Relaxed structures: P-62m NaO(0001) on R-3 CrBr3(0001)

2 cells of NaO(0001) on 2 of CrBr3(0001), with [11-20] along [1-210]; the film is strained by +3.6% and +3.6% in the plane and −1.4% along its normal. The learned potential PET-MAD placed the film on the substrate, for up to three pairs of terminations. DFT then relaxed up to 6 Å on each side of the interface, with the rest of the substrate held and the rest of the film rigid, and the same atoms of each slab alone.

The interface (36 Br, 12 Cr, 60 Na and 60 O atoms), relaxed in r2SCAN+rVV10:
168
Lattice="6.3244 0 0 0 10.9542 0 0 0 56" pbc="T T F"
Br 4.101 0.005 7.503
Br 1.116 1.923 7.503
Br 4.27 3.549 7.503
Br 0.938 5.482 7.503
Br 4.278 7.4 7.503
Br 1.108 9.026 7.503
Cr 3.162 1.826 8.941
Cr 0 3.651 8.933
Cr 0 7.303 8.941
Cr 3.162 9.129 8.933
Br 5.217 1.928 10.372
Br 2.046 3.554 10.372
Br 5.386 5.472 10.372
Br 2.055 7.405 10.372
Br 5.208 9.031 10.372
Br 2.224 10.949 10.372
Br 4.278 0.098 13.624
Br 1.108 1.723 13.624
Br 4.101 3.656 13.624
Br 1.116 5.575 13.624
Br 4.27 7.2 13.624
Br 0.938 9.133 13.624
Cr 0 0 15.063
Cr 3.162 1.826 15.055
Cr 3.162 5.477 15.063
Cr 0 7.303 15.055
Br 2.055 0.103 16.493
Br 5.208 1.728 16.493
Br 2.224 3.646 16.493
Br 5.217 5.58 16.493
Br 2.046 7.205 16.493
Br 5.386 9.123 16.493
Br 0.986 1.844 19.741
Br 4.312 3.723 19.744
Br 1.106 5.386 19.768
Br 4.09 7.314 19.792
Br 1.105 9.222 19.79
Br 4.266 10.86 19.758
Cr 0.013 0.024 21.184
Cr 0.029 3.63 21.172
Cr 3.154 5.463 21.194
Cr 3.158 9.147 21.214
Br 5.39 1.832 22.635
Br 5.236 5.354 22.647
Br 2.061 3.737 22.666
Br 2.209 7.318 22.743
Br 5.197 9.253 22.677
Br 2.077 10.893 22.691
Na 4.638 7.246 24.743
O 0.288 8.209 25.26
Na 2.113 9.501 25.554
Na 1.418 6.325 25.789
O 3.566 6.312 26.441
O 3.466 7.803 26.561
O 0.379 8.314 26.679
O 2.993 10.701 27.285
O 0.446 4.86 27.364
Na 4.979 9.65 27.414
Na 5.323 6.776 27.837
Na 5.469 3.229 28.13
Na 2.187 1.576 28.177
Na 2.522 5.196 28.176
Na 2.109 8.586 28.197
O 3.248 10.531 28.78
O 0.252 5.107 28.858
O 3.405 3.273 29.312
O 0.226 1.578 29.409
O 3.321 6.903 29.523
O 0.114 8.69 29.465
Na 4.372 1.189 30.11
Na 1.285 10.575 30.128
Na 1.197 3.486 30.234
Na 4.619 5.124 30.242
Na 1.106 6.776 30.246
Na 4.285 8.879 30.212
O 0.206 1.51 30.944
O 3.404 3.24 30.851
O 0.142 8.748 31.001
O 3.321 6.889 31.054
O 0.181 5.094 31.622
O 3.343 10.571 31.622
Na 2.201 1.595 32.39
Na 5.37 3.118 32.39
Na 2.459 5.091 32.39
Na 5.363 7.072 32.39
Na 2.208 8.595 32.39
Na 5.622 10.568 32.39
O 0.18 5.095 33.155
O 3.342 10.572 33.155
O 0.181 1.444 33.786
O 3.342 3.267 33.787
O 3.344 6.921 33.786
O 0.18 8.744 33.787
Na 4.309 1.288 34.561
Na 1.145 3.426 34.56
Na 4.576 5.092 34.56
Na 1.146 6.765 34.561
Na 4.307 8.903 34.56
Na 1.414 10.569 34.56
O 0.181 1.443 35.331
O 3.342 3.269 35.332
O 3.343 6.92 35.331
O 0.18 8.746 35.332
O 0.181 5.094 35.963
O 3.343 10.571 35.963
Na 2.201 1.595 36.73
Na 5.37 3.118 36.731
Na 2.459 5.091 36.73
Na 5.363 7.072 36.73
Na 2.208 8.595 36.731
Na 5.622 10.568 36.73
O 0.18 5.095 37.495
O 3.342 10.572 37.495
O 0.181 1.444 38.127
O 3.342 3.267 38.127
O 3.344 6.921 38.127
O 0.18 8.744 38.127
Na 4.309 1.288 38.901
Na 1.145 3.426 38.901
Na 4.576 5.092 38.9
Na 1.146 6.765 38.901
Na 4.307 8.903 38.901
Na 1.414 10.569 38.9
O 0.181 1.443 39.672
O 3.342 3.269 39.673
O 3.343 6.92 39.672
O 0.18 8.746 39.673
O 0.181 5.094 40.303
O 3.343 10.571 40.303
Na 2.201 1.595 41.071
Na 5.37 3.118 41.071
Na 2.459 5.091 41.071
Na 5.363 7.072 41.071
Na 2.208 8.595 41.071
Na 5.622 10.568 41.071
O 0.18 5.095 41.836
O 3.342 10.572 41.836
O 0.158 1.412 42.384
O 3.304 3.268 42.495
O 3.373 6.987 42.54
O 0.24 8.723 42.608
Na 4.285 1.295 43.204
Na 1.115 3.393 43.236
Na 4.358 8.968 43.235
Na 1.456 10.607 43.204
Na 4.452 5.103 43.328
Na 1.211 6.676 43.344
O 0.167 1.426 43.916
O 3.264 3.22 44.032
O 3.383 7.047 44.076
O 0.261 8.751 44.148
O 3.447 10.603 44.619
O 0.078 5.049 44.665
Na 5.258 3.077 45.234
Na 5.365 7.084 45.247
Na 2.314 8.727 45.315
Na 5.755 10.661 45.286
Na 2.217 1.346 45.585
Na 1.951 4.223 45.931
O 3.69 10.296 46.104
O 6.318 5.342 46.165
O 0.351 2.309 46.783
O 0.531 0.798 47.012
O 3.526 2.877 46.966
Na 4.706 1.01 47.519
Na 5.377 4.014 47.714
Na 1.796 1.957 48.376
O 3.765 2.785 48.492

The strained slab of P-62m NaO(0001) alone (60 Na and 60 O atoms), relaxed in r2SCAN+rVV10:
120
Lattice="6.3244 0 0 0 10.9542 0 0 0 38.4" pbc="T T F"
O 0.607 8.249 7.42
Na 4.954 7.446 7.529
Na 2.207 9.485 8.183
Na 1.55 6.492 8.397
O 3.701 6.258 8.893
O 0.35 8.357 8.939
O 3.497 7.764 9.125
O 0.522 4.851 9.838
O 3.13 10.773 9.77
Na 5.086 9.655 9.991
Na 5.386 6.81 10.318
Na 5.495 3.259 10.613
Na 2.592 5.206 10.639
Na 2.212 1.586 10.681
Na 2.084 8.568 10.668
O 0.288 5.121 11.326
O 3.249 10.528 11.272
O 3.43 3.277 11.791
O 0.235 1.575 11.871
O 0.104 8.695 11.905
O 3.325 6.911 12.016
Na 4.386 1.191 12.582
Na 1.293 10.575 12.604
Na 1.214 3.494 12.698
Na 4.63 5.134 12.716
Na 1.117 6.773 12.721
Na 4.273 8.875 12.687
O 3.417 3.242 13.33
O 0.219 1.511 13.407
O 0.139 8.745 13.443
O 3.321 6.885 13.547
O 0.185 5.091 14.094
O 3.347 10.568 14.094
Na 2.205 1.592 14.861
Na 5.375 3.115 14.861
Na 2.464 5.088 14.861
Na 5.367 7.069 14.861
Na 2.212 8.592 14.861
Na 5.626 10.565 14.861
O 0.185 5.091 15.626
O 3.347 10.568 15.626
O 0.186 1.44 16.258
O 3.346 3.264 16.258
O 3.348 6.918 16.258
O 0.184 8.741 16.258
Na 4.313 1.285 17.032
Na 1.149 3.423 17.031
Na 4.58 5.089 17.031
Na 1.151 6.762 17.032
Na 4.311 8.899 17.031
Na 1.418 10.566 17.031
O 0.185 1.44 17.803
O 3.346 3.266 17.804
O 3.348 6.917 17.803
O 0.184 8.743 17.804
O 0.185 5.091 18.434
O 3.347 10.568 18.434
Na 2.205 1.592 19.202
Na 5.375 3.115 19.202
Na 2.464 5.088 19.202
Na 5.367 7.069 19.202
Na 2.212 8.592 19.202
Na 5.626 10.565 19.202
O 0.185 5.091 19.967
O 3.347 10.568 19.967
O 0.186 1.44 20.598
O 3.346 3.264 20.599
O 3.348 6.918 20.598
O 0.184 8.741 20.599
Na 4.313 1.285 21.373
Na 1.149 3.423 21.372
Na 4.58 5.089 21.372
Na 1.151 6.762 21.373
Na 4.311 8.899 21.372
Na 1.418 10.566 21.372
O 0.185 1.44 22.143
O 3.346 3.266 22.144
O 3.348 6.917 22.143
O 0.184 8.743 22.144
O 0.185 5.091 22.775
O 3.347 10.568 22.775
Na 2.205 1.592 23.542
Na 5.375 3.115 23.543
Na 2.464 5.088 23.542
Na 5.367 7.069 23.542
Na 2.212 8.592 23.543
Na 5.626 10.565 23.542
O 0.185 5.091 24.308
O 3.347 10.568 24.308
O 0.162 1.409 24.856
O 3.308 3.265 24.967
O 3.377 6.984 25.011
O 0.245 8.72 25.08
Na 4.289 1.292 25.675
Na 1.119 3.39 25.708
Na 4.362 8.964 25.707
Na 1.46 10.604 25.675
Na 4.457 5.1 25.799
Na 1.216 6.673 25.815
O 0.171 1.423 26.387
O 3.268 3.217 26.503
O 3.387 7.044 26.547
O 0.266 8.748 26.619
O 0.082 5.046 27.136
O 3.451 10.6 27.091
Na 5.263 3.073 27.705
Na 5.369 7.08 27.718
Na 2.318 8.724 27.786
Na 5.76 10.658 27.758
Na 2.222 1.343 28.057
Na 1.955 4.22 28.402
O 6.322 5.338 28.636
O 3.694 10.292 28.575
O 0.355 2.306 29.255
O 3.53 2.874 29.437
O 0.535 0.795 29.484
Na 4.71 1.006 29.99
Na 5.381 4.011 30.186
Na 1.801 1.954 30.848
O 3.769 2.782 30.964
